Relaxed structures from a DFT study of these cases:
- the reaction Co* + Cl* + CH3OH(g) → Co(OCH3)* + HCl(g) at a top Co atom (originally bonded to 5 Cl) on CoCl2(10-14)
- the reaction Co(OCH3)* + Cl* → Co vacancy + CoCl(OCH3)(g) at a top Co atom (originally bonded to 5 Cl) on CoCl2(10-14)
- the reaction Co* + 2 Cl* → Co vacancy + CoCl2(g) at a top Co atom (originally bonded to 5 Cl) on CoCl2(10-14)
- the reaction Co* + 2 Cl* + CH3OH(g) → Co vacancy + CoCl(OCH3)(g) + HCl(g) at a top Co atom (originally bonded to 5 Cl) on CoCl2(10-14)
- the etch reaction CoCl2(s) + CH3OH(g) → CoCl(OCH3)(g) + HCl(g) of bulk CoCl2 (R-3m)
- a top Co atom (originally bonded to 5 Cl) carrying 1 OCH3 (the surface has 1 Cl fewer) on CoCl2(10-14)

They can include metastable forms and reference structures, such as a clean host or a free molecule. Learned potentials proposed many of the starting structures, and made any amorphous part.

A slab (1 C, 47 Cl, 24 Co, 3 H and 1 O atoms, net moment 72 μB), relaxed in r2SCAN+rVV10 with the first 18 atoms held:
76
Lattice="12.6963 0 0 4.9352 11.6979 0 0 0 27.5" pbc="T T F"
Cl 12.586 0.162 6.004
Cl 2.826 2.115 6
Cl 5.766 4.064 6.002
Cl 8.706 6.013 6.003
Cl 11.646 7.96 6.004
Cl 14.584 9.909 6.005
Cl 7.898 0.851 6.411
Cl 10.836 2.801 6.411
Cl 13.774 4.753 6.413
Cl 4.016 6.702 6.414
Cl 6.955 8.65 6.414
Cl 9.894 10.598 6.411
Co 10.335 0.365 6.519
Co 13.272 2.317 6.518
Co 3.514 4.268 6.518
Co 6.454 6.216 6.52
Co 9.395 8.165 6.52
Co 12.332 10.114 6.519
Cl 10.192 0.584 8.848
Co 7.788 1.008 8.823
Co 10.737 2.962 8.824
Co 13.681 4.912 8.826
Co 3.923 6.867 8.83
Co 6.834 8.801 8.834
Co 9.781 10.75 8.825
Cl 5.407 1.407 8.895
Cl 13.144 2.535 8.85
Cl 8.351 3.36 8.899
Cl 3.389 4.482 8.859
Cl 11.293 5.311 8.895
Cl 6.321 6.417 8.862
Cl 14.232 7.261 8.87
Cl 9.241 8.367 8.86
Cl 4.463 9.209 8.866
Cl 12.181 10.321 8.85
Cl 7.402 11.152 8.872
Cl 12.688 0.054 11.224
Cl 14.658 9.784 11.212
Cl 7.734 1.075 11.27
Co 5.354 1.473 11.342
Cl 2.955 1.921 11.325
Cl 10.698 3.041 11.271
Co 8.313 3.421 11.343
Cl 13.639 5.014 11.271
Co 11.257 5.388 11.34
Cl 3.868 6.987 11.287
Co 14.189 7.38 11.3
Cl 11.78 7.772 11.323
Cl 6.746 8.907 11.296
Cl 9.707 10.83 11.272
Co 7.314 11.246 11.306
Cl 5.906 3.86 11.368
Cl 8.845 5.808 11.368
Co 4.35 9.381 11.355
O 4.129 9.743 13.306
Co 12.547 0.103 13.566
Co 14.638 9.926 13.551
Co 2.788 2.093 13.654
Cl 8.272 3.483 13.744
Co 5.789 3.957 13.712
Co 8.784 5.937 13.714
Cl 14.177 7.53 13.723
Co 11.668 7.978 13.653
Cl 7.192 11.321 13.731
Cl 5.242 1.569 13.772
Cl 11.215 5.528 13.77
Cl 13.24 2.28 14.135
H 4.325 7.85 14.144
Cl 12.363 10.121 14.124
Cl 3.529 4.226 14.202
Cl 9.413 8.124 14.203
H 5.793 8.844 14.173
C 4.707 8.863 14.278
Cl 10.387 0.27 14.371
Cl 6.557 6.045 14.364
H 4.451 9.211 15.286

A slab (1 C, 47 Cl, 24 Co, 3 H and 1 O atoms, net moment 72 μB), relaxed in r2SCAN+rVV10 with the first 18 atoms held:
76
Lattice="12.6963 0 0 4.9352 11.6979 0 0 0 27.5" pbc="T T F"
Cl 12.586 0.162 6.004
Cl 2.826 2.115 6
Cl 5.766 4.064 6.002
Cl 8.706 6.013 6.003
Cl 11.646 7.96 6.004
Cl 14.584 9.909 6.005
Cl 7.898 0.851 6.411
Cl 10.836 2.801 6.411
Cl 13.774 4.753 6.413
Cl 4.016 6.702 6.414
Cl 6.955 8.65 6.414
Cl 9.894 10.598 6.411
Co 10.335 0.365 6.519
Co 13.272 2.317 6.518
Co 3.514 4.268 6.518
Co 6.454 6.216 6.52
Co 9.395 8.165 6.52
Co 12.332 10.114 6.519
Cl 10.192 0.584 8.848
Co 7.789 1.008 8.823
Co 10.737 2.962 8.824
Co 13.681 4.911 8.826
Co 3.923 6.867 8.83
Co 6.835 8.801 8.834
Cl 12.181 10.321 8.85
Co 9.782 10.75 8.825
Cl 5.408 1.407 8.894
Cl 13.144 2.535 8.85
Cl 8.351 3.36 8.899
Cl 3.389 4.481 8.859
Cl 11.293 5.312 8.894
Cl 6.321 6.418 8.862
Cl 14.232 7.261 8.869
Cl 9.242 8.367 8.86
Cl 4.463 9.209 8.865
Cl 7.403 11.152 8.871
Cl 12.688 0.054 11.223
Cl 14.656 9.785 11.213
Cl 7.734 1.074 11.269
Co 5.355 1.472 11.342
Cl 2.956 1.92 11.325
Cl 10.699 3.04 11.27
Co 8.313 3.42 11.343
Cl 13.639 5.014 11.271
Co 11.257 5.388 11.34
Cl 3.868 6.987 11.287
Co 14.189 7.38 11.299
Cl 11.78 7.772 11.323
Cl 6.746 8.907 11.295
Cl 9.708 10.83 11.271
Co 7.314 11.247 11.304
Cl 5.907 3.859 11.368
Cl 8.845 5.808 11.368
Co 4.349 9.38 11.353
O 4.129 9.742 13.305
Co 12.548 0.102 13.565
Co 14.641 9.923 13.554
Co 2.788 2.091 13.654
Cl 8.273 3.481 13.744
Co 5.791 3.954 13.713
Co 8.786 5.936 13.714
Cl 14.178 7.529 13.722
Co 11.669 7.977 13.653
Cl 7.192 11.319 13.73
Cl 5.244 1.567 13.77
Cl 11.216 5.527 13.769
Cl 13.241 2.279 14.135
Cl 12.366 10.119 14.128
Cl 3.53 4.223 14.204
H 4.322 7.851 14.151
Cl 9.414 8.123 14.204
H 5.797 8.836 14.16
C 4.712 8.863 14.276
Cl 10.389 0.268 14.373
Cl 6.559 6.043 14.365
H 4.468 9.218 15.284

A slab (1 C, 47 Cl, 24 Co, 3 H and 1 O atoms, net moment 72 μB), relaxed in r2SCAN+rVV10 with the first 18 atoms held:
76
Lattice="12.6963 0 0 4.9352 11.6979 0 0 0 27.5" pbc="T T F"
Cl 12.586 0.162 6.004
Cl 2.826 2.115 6
Cl 5.766 4.064 6.002
Cl 8.706 6.013 6.003
Cl 11.646 7.96 6.004
Cl 14.584 9.909 6.005
Cl 7.898 0.851 6.411
Cl 10.836 2.801 6.411
Cl 13.774 4.753 6.413
Cl 4.016 6.702 6.414
Cl 6.955 8.65 6.414
Cl 9.894 10.598 6.411
Co 10.335 0.365 6.519
Co 13.272 2.317 6.518
Co 3.514 4.268 6.518
Co 6.454 6.216 6.52
Co 9.395 8.165 6.52
Co 12.332 10.114 6.519
Co 7.788 1.019 8.817
Co 10.726 2.961 8.827
Co 13.666 4.907 8.831
Co 3.911 6.85 8.825
Co 6.86 8.805 8.824
Co 9.792 10.762 8.828
Cl 10.192 0.58 8.858
Cl 5.405 1.416 8.881
Cl 13.126 2.523 8.858
Cl 8.345 3.371 8.87
Cl 3.37 4.466 8.852
Cl 11.285 5.311 8.891
Cl 6.319 6.419 8.851
Cl 14.227 7.255 8.898
Cl 9.267 8.378 8.852
Cl 4.477 9.197 8.894
Cl 12.199 10.332 8.856
Cl 7.411 11.156 8.893
Cl 7.722 1.128 11.263
Co 5.335 1.516 11.33
Cl 2.93 1.926 11.322
Cl 10.646 3.058 11.282
Co 8.265 3.49 11.308
Cl 5.863 3.902 11.292
Cl 13.598 4.988 11.28
Co 11.222 5.412 11.34
Cl 8.822 5.862 11.295
Cl 3.859 6.908 11.264
Cl 11.782 7.793 11.329
Cl 6.829 8.878 11.262
Co 4.444 9.252 11.341
Cl 9.744 10.858 11.276
Co 7.359 11.234 11.349
Co 14.179 7.333 11.354
Cl 14.743 9.711 11.357
Cl 4.951 11.639 11.35
Co 5.693 4.126 13.626
Co 8.682 6.11 13.629
Co 12.542 0.005 13.702
H 9.066 1.064 13.674
Cl 5.249 1.677 13.74
Co 2.755 2.092 13.66
Cl 8.142 3.678 13.727
Cl 11.109 5.564 13.748
Co 11.7 8.027 13.666
Cl 4.445 9.255 13.746
Co 14.748 9.882 13.709
Cl 14.091 7.449 13.769
Cl 7.288 11.363 13.761
Cl 6.417 6.28 14.138
Cl 13.193 2.212 14.201
Cl 3.439 4.261 14.158
Cl 9.436 8.239 14.162
Cl 12.469 10.157 14.206
O 15.606 11.559 14.212
C 9.851 1.01 14.43
H 10.455 1.918 14.37
H 9.386 0.956 15.418

A slab (1 C, 47 Cl, 24 Co, 3 H and 1 O atoms, net moment 72 μB), relaxed in r2SCAN+rVV10 with the first 18 atoms held:
76
Lattice="12.6963 0 0 4.9352 11.6979 0 0 0 27.5" pbc="T T F"
Cl 12.586 0.162 6.004
Cl 2.826 2.115 6
Cl 5.766 4.064 6.002
Cl 8.706 6.013 6.003
Cl 11.646 7.96 6.004
Cl 14.584 9.909 6.005
Cl 7.898 0.851 6.411
Cl 10.836 2.801 6.411
Cl 13.774 4.753 6.413
Cl 4.016 6.702 6.414
Cl 6.955 8.65 6.414
Cl 9.894 10.598 6.411
Co 10.335 0.365 6.519
Co 13.272 2.317 6.518
Co 3.514 4.268 6.518
Co 6.454 6.216 6.52
Co 9.395 8.165 6.52
Co 12.332 10.114 6.519
Cl 10.191 0.582 8.849
Co 7.788 1.009 8.824
Co 10.735 2.962 8.825
Co 13.677 4.913 8.825
Co 3.921 6.868 8.832
Co 6.837 8.807 8.828
Co 9.784 10.75 8.825
Cl 5.408 1.408 8.892
Cl 13.142 2.535 8.851
Cl 8.349 3.359 8.896
Cl 3.386 4.484 8.86
Cl 11.291 5.313 8.893
Cl 6.317 6.421 8.862
Cl 14.234 7.26 8.871
Cl 9.243 8.368 8.859
Cl 4.467 9.209 8.87
Cl 12.183 10.323 8.851
Cl 7.406 11.155 8.871
Cl 12.696 0.041 11.222
Cl 14.654 9.762 11.223
Cl 7.734 1.077 11.271
Co 5.354 1.474 11.343
Cl 2.955 1.926 11.322
Cl 10.691 3.042 11.271
Co 8.306 3.425 11.342
Cl 13.631 5.012 11.272
Co 11.249 5.39 11.342
Cl 3.858 6.988 11.295
Co 14.176 7.378 11.308
Cl 11.77 7.774 11.324
Cl 6.752 8.908 11.293
Co 4.372 9.356 11.346
Cl 9.709 10.833 11.271
Co 7.318 11.252 11.307
Cl 5.899 3.86 11.36
Cl 8.837 5.812 11.36
O 16.781 9.79 13.325
Co 12.519 0.12 13.564
Co 14.649 9.955 13.565
Co 2.79 2.098 13.654
Cl 8.254 3.502 13.746
Co 5.79 3.974 13.705
Co 8.778 5.961 13.704
Cl 14.158 7.531 13.728
Co 11.673 7.99 13.656
Cl 7.184 11.329 13.726
Cl 5.239 1.576 13.769
Cl 11.2 5.534 13.77
Cl 13.243 2.288 14.133
Cl 12.37 10.131 14.134
Cl 3.531 4.235 14.198
H 4.277 7.895 14.171
Cl 9.415 8.144 14.195
H 5.756 8.875 14.17
Cl 10.341 0.356 14.304
Cl 6.544 6.082 14.327
C 4.672 8.905 14.293
H 4.438 9.26 15.303

A molecule (1 C, 1 Cl, 1 Co, 3 H and 1 O atoms, net moment 3 μB), relaxed in r2SCAN+rVV10:
7
pbc="F F F"
Co 1.059 1.046 1.119
Cl 1.844 2.218 2.625
O 0.305 0.077 -0.058
C -0.615 -0.68 -0.774
H -0.271 -1.716 -0.852
H -0.732 -0.274 -1.783
H -1.591 -0.671 -0.277

A molecule (1 C, 1 Cl, 1 Co, 3 H and 1 O atoms, net moment 3 μB), relaxed in r2SCAN+rVV10:
7
pbc="F F F"
Co 0.64 -0.77 1.581
Cl 1.446 -1.465 3.348
O 0 -0.163 0.13
C -0.432 0.47 -1.028
H 0.421 0.724 -1.664
H -1.104 -0.187 -1.588
H -0.97 1.391 -0.78
